Relaxed structures from a DFT study of interstitial H at the coherent twin boundary on (111) in GaP (F-43m); a rotation twin

They can include metastable forms, forms that only their symmetry keeps from distorting, and reference structures, such as a clean host or a free molecule. Many lattices were held, and may come from another functional. Learned potentials proposed many of the starting structures, and made any amorphous part.

A periodic cell with the fault and a point defect at one site (144 Ga, 1 H and 144 P atoms, charge +1), relaxed in r2SCAN:
289
Lattice="11.5961 -6.695 0 0 13.3901 0 0 0 37.8991" pbc="T T T"
P 5.799 -3.345 2.343
P 9.665 -3.345 2.346
P 0.002 0.002 2.345
P 3.868 0.003 2.345
P 7.732 0.004 2.344
P 1.935 3.35 2.345
P 5.801 3.35 2.346
P 9.667 3.35 2.343
P 0.002 6.696 2.343
P 3.868 6.696 2.344
P 7.734 6.698 2.343
P 1.935 10.044 2.346
Ga 7.731 -4.46 3.124
Ga 1.935 -1.113 3.125
Ga 5.801 -1.114 3.125
Ga 9.664 -1.112 3.124
Ga 0.003 2.234 3.125
Ga 3.868 2.234 3.125
Ga 7.735 2.235 3.125
Ga 1.935 5.582 3.125
Ga 5.802 5.583 3.125
Ga 9.665 5.581 3.124
Ga 0.002 8.927 3.124
Ga 3.868 8.927 3.124
P 7.728 -4.459 5.495
P 1.935 -1.116 5.499
P 5.801 -1.114 5.496
P 9.66 -1.112 5.495
P 0.001 2.234 5.498
P 3.869 2.234 5.498
P 7.738 2.237 5.496
P 1.935 5.581 5.496
P 5.805 5.584 5.496
P 9.665 5.581 5.496
P 0.002 8.923 5.495
P 3.867 8.923 5.495
Ga 9.659 -5.576 6.269
Ga 7.732 -2.229 6.282
Ga 11.593 -2.226 6.268
Ga 1.936 1.118 6.271
Ga 5.807 1.119 6.268
Ga 9.666 1.117 6.283
Ga 3.873 4.47 6.268
Ga 7.735 4.466 6.282
Ga 1.935 7.811 6.282
Ga 5.8 7.813 6.284
Ga 0.001 11.153 6.268
Ga 3.869 11.154 6.268
P 9.649 -5.571 8.639
P 11.584 -2.219 8.638
P 5.818 1.124 8.638
P 3.883 4.476 8.638
P 0.001 11.141 8.638
P 3.87 11.141 8.639
P 7.73 -2.228 8.655
P 1.936 1.117 8.659
P 9.666 1.117 8.657
P 7.737 4.466 8.655
P 1.935 7.808 8.655
P 5.801 7.812 8.657
Ga 5.804 -3.35 9.45
Ga 9.662 -3.344 9.439
Ga 3.901 -0.018 9.387
Ga 1.935 3.387 9.386
Ga 5.805 3.351 9.439
Ga 0.001 6.701 9.45
Ga 11.567 6.678 9.386
Ga 1.935 10.039 9.439
Ga 7.738 0.001 9.45
Ga 9.663 3.345 9.45
Ga 3.87 6.7 9.45
Ga 7.729 6.695 9.45
P 5.797 -3.347 11.835
P 9.652 -3.338 11.824
P 3.929 -0.034 11.786
P 7.732 0.004 11.835
P 9.67 3.348 11.835
P 1.935 3.418 11.786
P 5.815 3.357 11.824
P 0 6.692 11.835
P 3.87 6.693 11.835
P 7.735 6.699 11.835
P 11.539 6.662 11.786
P 1.935 10.027 11.824
Ga 1.936 1.116 11.997
Ga 9.647 -5.551 12.634
Ga 7.721 -2.224 12.635
Ga 11.566 -2.229 12.634
Ga 5.819 1.144 12.634
Ga 9.666 1.116 12.634
Ga 3.9 4.466 12.633
Ga 7.745 4.471 12.635
Ga 1.935 7.797 12.635
Ga 5.8 7.812 12.634
Ga 0.017 11.129 12.633
Ga 3.853 11.129 12.634
H 1.919 1.115 13.919
P 3.871 -2.235 14.999
P 7.731 -2.231 14.998
P 5.804 1.113 14.998
P 9.665 1.115 14.998
P 0 4.468 14.999
P 3.867 4.469 14.998
P 7.732 4.464 14.998
P 11.592 4.46 14.998
P 1.934 7.81 14.998
P 5.799 7.811 14.998
P 9.66 7.809 14.999
P 1.932 1.115 15.337
Ga 7.724 -4.46 15.797
Ga 5.802 -1.118 15.801
Ga 9.657 -1.112 15.798
Ga 7.739 2.234 15.797
Ga 1.933 5.583 15.801
Ga 5.805 5.584 15.797
Ga 9.66 5.577 15.801
Ga 0 8.919 15.797
Ga 3.866 8.919 15.798
Ga 11.519 -4.419 15.864
Ga 3.942 2.275 15.86
Ga 1.932 12.184 15.863
P 7.729 -4.463 18.16
P 11.579 -4.455 18.209
P 5.799 -1.117 18.161
P 9.661 -1.116 18.16
P 3.88 2.24 18.205
P 7.732 2.233 18.16
P 1.932 5.58 18.16
P 5.799 5.579 18.16
P 9.662 5.578 18.16
P 0 8.924 18.16
P 3.865 8.925 18.16
P 1.932 12.255 18.208
Ga 9.643 -3.337 18.981
Ga 3.874 -0.006 18.97
Ga 7.731 0.002 18.955
Ga 11.592 -0.001 18.956
Ga 9.665 3.345 18.955
Ga 1.932 3.358 18.97
Ga 5.816 3.358 18.978
Ga 3.867 6.694 18.955
Ga 7.73 6.697 18.955
Ga 11.586 6.689 18.971
Ga 1.932 10.02 18.98
Ga 5.795 10.04 18.956
P 5.797 -3.348 21.317
P 9.655 -3.344 21.334
P 3.867 -0.001 21.326
P 7.73 0.001 21.316
P 1.932 3.35 21.326
P 9.664 3.347 21.316
P 5.804 3.351 21.332
P -0.001 6.694 21.316
P 3.866 6.694 21.316
P 7.731 6.695 21.316
P 11.594 6.694 21.327
P 1.932 10.034 21.333
Ga 7.723 -2.228 22.117
Ga 11.593 -2.23 22.114
Ga 1.933 1.116 22.113
Ga 5.801 1.116 22.114
Ga 9.663 1.116 22.108
Ga 3.867 4.466 22.114
Ga 7.736 4.466 22.116
Ga 11.595 4.46 22.114
Ga 1.932 7.803 22.116
Ga 5.798 7.81 22.108
Ga 9.66 7.811 22.114
Ga 3.866 11.155 22.114
P 9.662 -5.579 24.474
P 3.865 -2.233 24.473
P 7.727 -2.23 24.476
P 11.594 -2.231 24.474
P 1.932 1.116 24.473
P 5.798 1.116 24.473
P 9.662 1.116 24.469
P 3.865 4.464 24.473
P 7.733 4.465 24.475
P 11.595 4.462 24.474
P 1.932 7.807 24.475
P 5.797 7.811 24.469
Ga 7.729 -4.463 25.261
Ga 1.932 -1.116 25.261
Ga 5.795 -1.115 25.265
Ga 9.661 -1.115 25.261
Ga -0.001 2.232 25.261
Ga 3.865 2.232 25.261
Ga 7.731 2.232 25.261
Ga 11.595 2.231 25.261
Ga 1.932 5.577 25.264
Ga 5.798 5.58 25.261
Ga 9.664 5.58 25.264
Ga 3.865 8.925 25.261
P 7.729 -4.462 27.622
P 11.594 -4.462 27.622
P 1.931 -1.115 27.621
P 5.795 -1.114 27.624
P 9.661 -1.114 27.622
P 3.863 2.234 27.622
P 7.73 2.233 27.621
P 11.594 2.233 27.622
P 1.931 5.58 27.623
P 5.797 5.581 27.621
P 9.662 5.581 27.624
P 3.864 8.928 27.621
Ga 5.796 -3.346 28.415
Ga 9.661 -3.345 28.414
Ga -0.001 0.002 28.415
Ga 3.862 0.003 28.415
Ga 7.728 0.002 28.415
Ga 11.595 0.001 28.415
Ga 1.93 3.349 28.415
Ga 5.797 3.349 28.414
Ga 9.662 3.349 28.415
Ga 3.864 6.697 28.415
Ga 7.729 6.697 28.415
Ga 1.931 10.044 28.413
P 5.797 -3.345 30.79
P 9.663 -3.345 30.789
P 0 0.002 30.79
P 3.865 0.002 30.79
P 7.73 0.002 30.79
P 1.932 3.35 30.79
P 5.798 3.349 30.789
P 9.663 3.35 30.79
P -0.001 6.697 30.79
P 3.865 6.697 30.79
P 7.73 6.697 30.79
P 1.932 10.045 30.789
Ga 7.731 -4.461 31.577
Ga 1.933 -1.114 31.577
Ga 5.798 -1.113 31.577
Ga 9.663 -1.114 31.577
Ga 0 2.234 31.577
Ga 3.865 2.234 31.577
Ga 7.731 2.234 31.577
Ga 1.933 5.581 31.577
Ga 5.798 5.581 31.577
Ga 9.663 5.581 31.577
Ga 0 8.929 31.577
Ga 3.865 8.929 31.577
P 7.731 -4.46 33.941
P 1.933 -1.113 33.941
P 5.798 -1.113 33.941
P 9.664 -1.113 33.941
P 0 2.234 33.941
P 3.866 2.235 33.941
P 7.731 2.234 33.941
P 1.933 5.582 33.941
P 5.798 5.582 33.941
P 9.664 5.582 33.941
P 0.001 8.93 33.941
P 3.866 8.93 33.941
Ga 9.664 -5.576 34.725
Ga 3.866 -2.229 34.725
Ga 7.732 -2.229 34.725
Ga 1.934 1.119 34.724
Ga 5.799 1.118 34.725
Ga 9.664 1.119 34.724
Ga 0.001 4.466 34.724
Ga 3.866 4.466 34.725
Ga 7.732 4.466 34.725
Ga 1.934 7.814 34.724
Ga 5.799 7.813 34.724
Ga 0.001 11.161 34.724
P 9.665 -5.576 37.092
P 3.867 -2.228 37.092
P 7.733 -2.229 37.092
P 1.935 1.119 37.092
P 5.8 1.119 37.092
P 9.665 1.119 37.091
P 0.002 4.466 37.092
P 3.867 4.466 37.092
P 7.733 4.466 37.092
P 1.935 7.814 37.092
P 5.8 7.814 37.091
P 0.002 11.161 37.092
Ga 5.8 -3.344 37.873
Ga 9.666 -3.344 37.875
Ga 0.002 0.003 37.873
Ga 3.868 0.003 37.874
Ga 7.733 0.003 37.874
Ga 1.935 3.35 37.874
Ga 5.801 3.351 37.875
Ga 9.666 3.351 37.874
Ga 0.002 6.698 37.873
Ga 3.868 6.698 37.874
Ga 7.733 6.698 37.873
Ga 1.935 10.046 37.875
